Relaxed surfaces of CuI (Pnma)

Miller indices refer to the conventional cell with roughly a = 7.0 Å, b = 4.2 Å, c = 7.2 Å. A slab's termination, or an adsorbate's site, needn't be the most stable one. Unless it was free, the lattice is the bulk crystal's, which may come from another functional.

A (001) slab (8 Cu and 8 I atoms), relaxed in r2SCAN+rVV10:
16
Lattice="4.1895 0 0 0 6.9809 0 0 0 26.1034" pbc="T T F"
I 3.142 1.716 6.884
Cu 3.142 6.446 8.043
Cu 1.047 0.854 8.182
I 1.047 5.01 8.321
I 1.047 1.552 10.705
Cu 1.047 4.139 10.857
Cu 3.142 2.812 11.681
I 3.142 5.387 11.877
I 3.142 1.897 14.226
Cu 3.142 6.303 14.423
Cu 1.047 0.648 15.246
I 1.047 5.043 15.398
I 1.047 1.52 17.782
Cu 1.047 4.345 17.922
Cu 3.142 2.956 18.061
I 3.142 5.206 19.219

A (101) slab (12 Cu and 12 I atoms), relaxed in r2SCAN+rVV10:
24
Lattice="4.1895 0 0 0 9.9361 0 0 0 27.7968" pbc="T T F"
I 1.047 6.669 7.004
I 1.047 0.789 7.92
Cu 3.142 6.788 8.548
Cu 3.142 2.013 8.715
Cu 1.047 8.161 9.093
Cu 1.047 2.751 9.839
I 3.142 4.322 9.818
I 3.142 8.381 10.664
I 1.047 1.488 12.143
I 1.047 5.658 12.948
Cu 3.142 7.251 13.126
Cu 3.142 1.691 13.727
Cu 1.047 3.214 14.07
Cu 1.047 7.59 14.671
I 3.142 9.183 14.849
I 3.142 3.417 15.654
I 1.047 6.46 17.133
I 1.047 0.582 17.979
Cu 3.142 2.154 17.958
Cu 3.142 6.68 18.704
Cu 1.047 2.892 19.082
Cu 1.047 8.052 19.249
I 3.142 4.116 19.876
I 3.142 8.171 20.793

A (102) slab (16 Cu and 16 I atoms), relaxed in r2SCAN+rVV10 with the first 11 atoms held:
32
Lattice="4.1895 0 0 0 15.6501 0 0 0 27.3722" pbc="T T F"
Cu 1.047 8.248 11.584
Cu 1.047 3.884 12.475
Cu 3.142 2.344 12.556
Cu 3.142 13.63 13.448
I 1.047 12.069 13.771
I 3.142 4.548 13.924
I 1.047 7.908 14.261
I 3.142 0.387 14.415
Cu 1.047 14.476 14.738
Cu 1.047 10.112 15.629
Cu 3.142 8.571 15.71
I 1.047 15.205 7.411
Cu 3.142 0.966 7.779
I 3.142 3.503 7.803
I 1.047 11.102 7.806
Cu 1.047 2.116 8.521
Cu 3.142 11.743 9.21
Cu 1.047 13.206 9.297
I 1.047 5.773 10.508
I 3.142 13.894 10.741
Cu 3.142 7.198 10.849
I 1.047 1.664 11.123
I 3.142 9.748 11.165
Cu 3.142 4.152 16.514
I 1.047 2.653 16.974
I 3.142 10.671 17.143
Cu 1.047 5.196 17.332
I 1.047 14.149 17.448
I 3.142 6.606 17.682
Cu 3.142 15.271 18.393
Cu 1.047 0.858 18.932
I 3.142 1.144 20.438

A (100) slab (8 Cu and 8 I atoms), relaxed in r2SCAN+rVV10:
16
Lattice="4.1895 0 0 0 7.0706 0 0 0 28.5824" pbc="T T F"
I 1.047 0.179 7.193
Cu 3.142 6.988 8.596
Cu 1.047 0.416 9.847
I 1.047 2.975 10.538
I 3.142 6.497 11.106
Cu 3.142 3.915 11.834
Cu 1.047 3.165 13.151
I 1.047 0.617 14.166
I 3.142 4.152 14.416
Cu 3.142 6.7 15.431
Cu 1.047 0.38 16.748
I 1.047 2.961 17.476
I 3.142 6.51 18.045
Cu 3.142 3.951 18.736
Cu 1.047 3.453 19.987
I 3.142 3.714 21.389

A (201) slab (16 Cu and 16 I atoms), relaxed in r2SCAN+rVV10 with the first 15 atoms held:
32
Lattice="4.1895 0 0 0 15.7704 0 0 0 28.6697" pbc="T T F"
I 3.142 8.187 12.14
Cu 1.047 12.552 12.488
Cu 3.142 0.904 12.853
I 3.142 13.994 13.166
I 1.047 4.866 13.4
Cu 1.047 2.186 13.713
Cu 3.142 6.309 14.078
I 1.047 10.673 14.426
I 3.142 1.847 15.27
Cu 1.047 6.212 15.618
Cu 3.142 10.335 15.983
I 3.142 7.654 16.296
I 1.047 14.297 16.53
Cu 1.047 11.616 16.843
Cu 3.142 15.739 17.208
I 1.047 2.022 7.075
I 1.047 7.737 8.11
Cu 3.142 2.954 8.158
Cu 1.047 3.18 9.478
Cu 3.142 7.278 9.603
I 3.142 4.632 10.097
I 1.047 11.295 10.149
Cu 1.047 8.328 10.594
I 1.047 1.205 11.283
Cu 3.142 12.244 11.252
I 1.047 4.239 17.505
Cu 1.047 0.271 18.431
I 3.142 11.204 18.392
Cu 3.142 3.874 19.066
I 3.142 1.21 19.591
Cu 1.047 4.863 19.984
I 3.142 5.205 21.37
